Relaxed structures from a DFT study of a Si dangling bond (backed by two N and one O) near the interface of Si2N2O on Si(001)

They can include metastable forms and reference structures, such as a clean host or a free molecule. Learned potentials proposed many of the starting structures, and made any amorphous part.

A reaction's end (H9N50O25Si161, net moment 1 μB), relaxed in HSE06:
245
Lattice="11.5491 0 0 0 11.5491 0 -0.0578 0.2343 28.0609" pbc="T T T"
O 7.33 7.49 0.091
N 11.318 0.251 0.175
N 3.505 3.341 0.364
Si 9.504 3.913 0.721
Si 6.545 11.512 0.674
Si 5.864 7.662 0.84
Si 1.372 0.34 0.907
Si 5.099 3.707 0.935
Si 1.365 7.756 0.911
Si 9.701 0.115 0.985
Si 10.475 7.811 1.009
Si 2.079 4.024 1.141
Si 1.886 9.807 2.05
Si 5.814 1.823 2.121
Si 9.618 5.872 2.087
Si 5.958 9.664 2.093
Si 5.568 5.736 2.174
Si 9.527 2.072 2.259
Si 9.756 9.688 2.255
Si 1.67 2.094 2.418
Si 1.915 5.978 2.372
Si 7.631 5.827 3.439
Si 3.893 9.767 3.378
Si 3.805 1.922 3.489
Si 7.626 2.001 3.6
Si 11.466 5.779 3.603
Si 7.781 9.626 3.567
Si 0.087 9.75 3.625
Si 3.821 5.937 3.692
Si 11.359 2.05 3.75
Si 3.824 0.051 4.888
Si 3.831 3.888 4.868
Si 7.664 3.953 4.896
Si 7.677 7.712 4.91
Si 11.526 7.768 4.921
Si 3.861 7.906 4.915
Si 7.696 11.588 4.911
Si 11.509 0.081 5.016
Si 11.472 3.954 5.057
Si 1.923 0.077 6.298
Si 5.754 0.067 6.256
Si 1.927 3.901 6.272
Si 5.738 3.944 6.251
Si 9.534 3.945 6.338
Si 1.92 7.791 6.272
Si 5.764 7.808 6.299
Si 9.597 7.754 6.298
Si 9.574 11.601 6.336
Si 5.758 2.015 7.609
Si 1.937 5.833 7.612
Si 5.731 5.848 7.638
Si 1.92 2.003 7.652
Si 9.575 2.002 7.665
Si 9.581 5.847 7.693
Si 1.895 9.703 7.657
Si 5.759 9.729 7.663
Si 9.572 9.68 7.685
Si 3.845 2.027 8.994
Si 7.653 2.01 9.014
Si 11.526 2.006 8.994
Si 0.008 5.805 8.982
Si 3.82 5.822 9.015
Si 7.645 5.838 9.03
Si 3.826 9.719 9.019
Si 11.526 9.694 9.02
Si 7.654 9.725 9.054
Si 0.003 7.725 10.321
Si 3.823 7.76 10.331
Si -0.021 0.098 10.361
Si 3.835 0.13 10.365
Si 7.657 0.122 10.407
Si -0.008 3.903 10.397
Si 3.815 3.908 10.417
Si 7.658 3.905 10.414
Si 7.641 7.768 10.359
Si 9.612 7.73 11.634
Si 9.612 0.108 11.725
Si 1.91 0.167 11.72
Si 5.717 7.73 11.708
Si 1.915 7.76 11.693
Si 5.724 0.131 11.772
Si 1.892 3.9 11.815
Si 5.731 3.884 11.792
Si 9.61 3.895 11.762
Si 9.625 9.657 12.945
Si 1.906 9.744 12.951
Si 5.695 9.68 12.988
Si 5.744 5.82 13.112
Si 1.921 5.873 13.114
Si 9.573 5.861 13.057
Si 9.655 1.982 13.176
Si 1.887 1.996 13.26
Si 5.718 2.012 13.255
Si 7.669 9.547 14.203
Si 3.772 9.697 14.338
Si 0.001 9.826 14.276
Si 11.491 5.992 14.387
Si 7.732 1.941 14.525
Si 3.85 5.8 14.509
Si 7.673 5.782 14.464
Si 3.787 1.983 14.707
Si 11.514 2.037 14.689
Si 7.658 11.369 15.595
Si 3.774 7.803 15.72
Si 7.599 7.754 15.728
Si -0.022 7.998 15.664
Si -0.002 4.188 15.845
Si 7.814 3.895 15.896
Si 3.796 11.437 15.909
Si 11.439 11.489 15.94
Si 3.807 4 16.083
Si 9.555 8.226 16.907
Si 5.846 10.685 16.896
Si 1.85 7.862 17.082
Si 5.652 8.17 17.057
Si 5.898 3.661 17.229
Si 9.367 11.118 17.166
Si 9.728 4.428 17.307
Si 1.796 4.637 17.323
Si 1.829 11.098 17.26
O 9.299 0.997 18.012
N 1.684 6.297 18.023
N 1.903 9.44 17.979
N 9.105 9.59 18.047
N 6.093 2.187 18.261
H 10.046 3.356 18.27
O 5.327 7.248 18.417
O 1.494 3.491 18.479
Si 9.77 6.586 18.458
N 1.941 0.653 18.604
N 6.312 4.68 18.625
Si 6.16 0.491 18.728
N 8.263 7.159 19.086
Si 1.734 2.2 19.417
Si 5.505 5.965 19.418
Si 8.857 1.45 19.492
Si 6.649 3.252 19.507
Si 8.305 8.852 19.472
N 11.021 7.035 19.641
N 4.864 11.21 19.606
Si 3.32 0.337 19.708
Si 1.116 6.546 19.678
Si 1.659 9.445 19.684
N 7.5 0.478 19.878
H 7.907 6.68 19.906
O 6.823 9.392 19.927
N 3.376 2.045 19.959
N 8.252 3.01 19.968
N 4.112 5.121 19.992
O 0.085 9.643 20.034
N 2.109 7.898 20.331
O 10.127 1.16 20.454
N 2.526 10.62 20.602
Si 4.123 3.405 20.658
Si 10.847 8.39 20.717
O 5.714 3.11 20.841
N 1.346 5.3 20.776
O 6.267 6.468 20.823
Si 5.522 10.013 20.75
N 0.814 2.477 20.934
N 9.231 8.79 20.936
Si 3.002 5.461 21.235
N 4.734 8.588 21.426
Si 7.499 0.335 21.593
Si 10.857 2.052 21.599
Si 8.445 3.253 21.681
O 10.055 3.477 21.793
Si 1.346 3.889 21.784
Si 3.084 8.12 21.792
N 3.063 3.869 21.875
N 6.031 11.137 21.993
H 7.708 4.427 22.125
Si 5.907 7.444 22.099
O -0.041 8.175 22.188
Si 2.435 10.762 22.278
N 8.715 10.972 22.339
N 8.05 1.762 22.489
N 3.07 6.574 22.501
Si 8.681 9.29 22.475
N 7.168 8.468 22.736
O 3.619 11.721 22.715
O 1.097 11.396 22.873
N 2.586 9.238 22.972
Si 5.133 0.328 23.222
N 10.77 1.399 23.219
Si 9.147 0.708 23.407
N 5.162 2.038 23.395
H 6.037 2.541 23.417
N 0.8 4.252 23.428
N 5.384 6.383 23.462
H 6.788 8.8 23.62
Si 11.076 8.069 23.745
Si 0.829 1.059 23.91
O 7.945 6.046 23.873
N 9.72 9.124 23.915
N 2.193 2.128 23.974
Si 3.774 5.982 23.985
N 10.522 6.493 23.951
Si 3.864 2.613 24.31
N 3.482 4.325 24.447
Si 11.314 5.095 24.415
Si 6.524 5.967 24.615
Si 2.116 9.409 24.612
Si 1.879 3.689 24.679
Si 9.203 5.934 24.837
N 0.849 8.219 24.848
N 5.402 11.364 24.82
N 8.522 11.573 24.903
N 9.877 4.353 25.027
H 5.201 10.424 25.129
O 6.546 4.477 25.248
Si 9.19 10.037 25.279
N 3.211 6.829 25.385
O 0.595 0.615 25.453
O 3.363 9.362 25.73
N 0.708 5.508 25.846
O 6.428 7.116 25.767
Si 1.517 6.983 25.859
N 4.128 2.085 25.977
Si 5.424 0.988 26.067
N 6.873 1.96 26.138
O 8.062 9.19 26.097
O 8.902 6.685 26.248
N 9.815 1.735 26.307
N 1.627 3.223 26.342
O 10.373 10.489 26.307
Si 8.27 0.988 26.367
Si 10.985 0.46 26.545
Si 9.774 3.428 26.451
Si 6.885 3.62 26.608
Si 7.686 7.708 26.599
Si 3.521 7.994 26.628
H 1.672 10.464 26.938
H 1.089 10.048 27.144
Si 2.943 2.437 27.156
Si 0.805 4.416 27.254
N 8.383 3.869 27.37
N 1.984 7.648 27.39
O 5.455 11.68 27.461
O 5.804 4.221 27.606
N 10.794 3.993 27.697
O 4.699 8.09 27.698
H 10.007 8.177 27.659
O 2.41 1.028 27.818
N 8.145 0.311 28.007

A reaction's end (H9N50O25Si161, net moment 1 μB), relaxed in HSE06:
245
Lattice="11.5491 0 0 0 11.5491 0 -0.0578 0.2343 28.0609" pbc="T T T"
O 7.324 7.464 0.084
N 11.323 0.258 0.177
N 3.508 3.317 0.365
Si 1.104 8.312 0.41
Si 9.502 3.923 0.717
Si 6.544 11.498 0.674
Si 1.377 0.351 0.916
Si 5.101 3.688 0.938
Si 5.874 7.621 0.858
Si 9.7 0.12 0.984
Si 10.371 7.828 0.991
Si 2.096 4.042 1.122
Si 5.819 1.807 2.124
Si 9.619 5.871 2.09
Si 5.962 9.643 2.088
Si 1.896 9.827 2.075
Si 5.585 5.705 2.196
Si 9.529 2.08 2.252
Si 9.745 9.704 2.271
Si 1.672 2.116 2.415
Si 1.963 5.941 2.408
Si 3.905 9.744 3.381
Si 3.806 1.917 3.487
Si 7.642 5.815 3.456
Si 7.63 2 3.599
Si 11.481 5.809 3.583
Si 7.773 9.63 3.577
Si 0.086 9.761 3.626
Si 11.361 2.064 3.743
Si 3.852 5.916 3.724
Si 3.822 0.041 4.884
Si 7.693 0.042 4.916
Si 3.846 3.862 4.89
Si 7.675 3.944 4.908
Si 7.683 7.71 4.915
Si 11.535 7.78 4.92
Si 3.872 7.895 4.928
Si 11.509 0.093 5.014
Si 11.484 3.971 5.043
Si 1.922 0.077 6.296
Si 5.752 0.066 6.258
Si 9.577 0.055 6.336
Si 1.931 3.901 6.272
Si 5.754 3.934 6.267
Si 9.549 3.948 6.339
Si 1.925 7.79 6.276
Si 5.774 7.805 6.309
Si 9.605 7.754 6.299
Si 5.763 2.007 7.62
Si 1.941 5.831 7.614
Si 5.737 5.844 7.645
Si 1.922 2.002 7.653
Si 9.583 2.003 7.666
Si 9.587 5.848 7.695
Si 1.898 9.704 7.657
Si 5.764 9.729 7.667
Si 9.578 9.682 7.683
Si -0.019 2.003 8.997
Si 3.846 2.028 8.997
Si 7.661 2.008 9.018
Si 0.012 5.803 8.983
Si 3.823 5.821 9.018
Si 7.651 5.836 9.033
Si -0.019 9.693 9.02
Si 3.829 9.72 9.02
Si 7.661 9.726 9.055
Si 0.006 7.724 10.321
Si 3.825 7.759 10.331
Si -0.017 0.095 10.363
Si 3.837 0.13 10.366
Si 7.664 0.12 10.411
Si -0.005 3.901 10.399
Si 3.816 3.908 10.419
Si 7.662 3.903 10.416
Si 7.645 7.769 10.36
Si 9.615 7.729 11.635
Si 9.617 0.105 11.729
Si 1.913 0.165 11.722
Si 5.72 7.73 11.707
Si 1.917 7.76 11.693
Si 5.728 0.131 11.772
Si 1.893 3.898 11.817
Si 5.734 3.883 11.793
Si 9.614 3.893 11.764
Si 9.628 9.654 12.947
Si 1.906 9.742 12.951
Si 5.695 9.679 12.986
Si 5.746 5.82 13.111
Si 1.921 5.873 13.114
Si 9.575 5.86 13.057
Si 9.659 1.98 13.178
Si 1.888 1.995 13.261
Si 5.72 2.011 13.255
Si 7.669 9.543 14.201
Si 3.772 9.696 14.337
Si 0.002 9.824 14.278
Si 11.493 5.992 14.389
Si 7.734 1.939 14.524
Si 3.851 5.801 14.506
Si 7.675 5.78 14.463
Si 3.788 1.981 14.706
Si 11.517 2.036 14.692
Si 7.658 11.366 15.591
Si 3.773 7.802 15.718
Si 7.6 7.752 15.727
Si -0.021 7.998 15.667
Si -0.002 4.189 15.846
Si 7.815 3.892 15.895
Si 3.795 11.435 15.909
Si 11.44 11.487 15.942
Si 3.805 4 16.078
Si 9.554 8.225 16.908
Si 5.845 10.683 16.891
Si 1.852 7.86 17.084
Si 5.652 8.169 17.053
Si 5.894 3.658 17.221
Si 9.364 11.116 17.163
Si 9.728 4.427 17.308
Si 1.798 4.637 17.323
Si 1.829 11.093 17.262
O 9.287 0.997 18.003
N 1.686 6.297 18.025
N 1.907 9.437 17.984
N 9.103 9.59 18.047
N 6.084 2.184 18.254
H 10.048 3.353 18.268
O 5.325 7.247 18.412
O 1.501 3.484 18.473
Si 9.771 6.586 18.459
N 1.937 0.642 18.61
N 6.307 4.678 18.616
Si 6.153 0.488 18.722
N 8.264 7.159 19.084
Si 1.732 2.194 19.414
Si 5.502 5.963 19.41
Si 8.847 1.449 19.484
Si 6.642 3.249 19.498
Si 8.305 8.852 19.473
N 11.022 7.039 19.641
N 4.859 11.203 19.6
Si 3.317 0.33 19.715
Si 1.115 6.548 19.679
Si 1.661 9.445 19.689
N 7.492 0.474 19.872
H 7.903 6.678 19.901
O 6.821 9.388 19.928
N 3.373 2.039 19.961
N 8.244 3.008 19.955
N 4.11 5.12 19.985
O 0.087 9.646 20.034
N 2.107 7.898 20.339
O 10.118 1.159 20.442
N 2.531 10.612 20.616
Si 4.121 3.403 20.652
Si 10.849 8.394 20.719
Si 5.516 10.008 20.748
O 5.711 3.109 20.835
N 1.343 5.297 20.769
O 6.267 6.467 20.812
N 0.806 2.476 20.923
N 9.233 8.793 20.936
Si 2.999 5.461 21.227
N 4.732 8.585 21.429
Si 7.488 0.333 21.588
Si 10.845 2.058 21.584
Si 8.433 3.254 21.669
O 10.043 3.483 21.774
Si 1.345 3.883 21.774
Si 3.081 8.122 21.803
N 3.061 3.868 21.866
N 6.021 11.134 21.989
H 7.696 4.429 22.111
Si 5.91 7.44 22.092
O -0.036 8.181 22.189
Si 2.42 10.762 22.292
N 8.704 10.973 22.339
N 8.036 1.765 22.477
N 3.069 6.569 22.498
Si 8.684 9.29 22.476
N 7.17 8.464 22.733
O 3.608 11.708 22.748
O 1.077 11.422 22.843
N 2.587 9.238 22.993
Si 5.13 0.317 23.228
N 10.748 1.413 23.205
Si 9.133 0.716 23.4
N 5.151 2.026 23.391
H 6.023 2.535 23.418
N 0.792 4.238 23.409
N 5.39 6.368 23.446
H 6.788 8.793 23.618
Si 11.088 8.066 23.749
Si 0.805 1.082 23.889
O 7.945 6.043 23.859
N 10.523 6.491 23.942
N 9.729 9.128 23.917
N 2.176 2.133 23.966
Si 3.786 5.953 23.965
Si 3.845 2.595 24.3
N 3.481 4.307 24.436
Si 11.3 5.078 24.386
Si 6.527 5.969 24.607
Si 1.868 3.698 24.687
Si 2.179 9.335 24.65
Si 9.201 5.937 24.824
N 0.872 8.183 24.847
N 5.412 11.353 24.824
H 1.741 10.668 24.937
N 8.511 11.585 24.898
N 9.865 4.351 25.013
H 5.227 10.411 25.137
O 6.543 4.484 25.25
Si 9.185 10.049 25.273
O 0.55 0.696 25.447
N 3.231 6.778 25.373
O 6.431 7.129 25.749
N 0.732 5.455 25.8
Si 1.54 6.931 25.829
O 3.411 9.282 25.772
N 4.117 2.067 25.968
Si 5.419 0.981 26.068
N 6.862 1.965 26.146
O 8.055 9.198 26.089
O 8.902 6.687 26.232
N 9.791 1.75 26.328
O 10.366 10.517 26.292
Si 8.257 0.992 26.369
N 1.632 3.205 26.35
Si 9.76 3.442 26.447
Si 10.969 0.486 26.55
Si 6.877 3.628 26.61
Si 7.689 7.713 26.593
Si 3.54 7.907 26.647
Si 2.941 2.412 27.154
Si 0.808 4.403 27.246
N 8.375 3.89 27.371
N 1.999 7.546 27.387
O 5.453 11.676 27.464
O 5.795 4.226 27.608
H 0.604 9.64 27.561
N 10.789 4.013 27.686
O 4.7 8.004 27.729
H 9.741 8.243 27.71
O 2.414 1 27.815
N 8.141 0.305 28.008
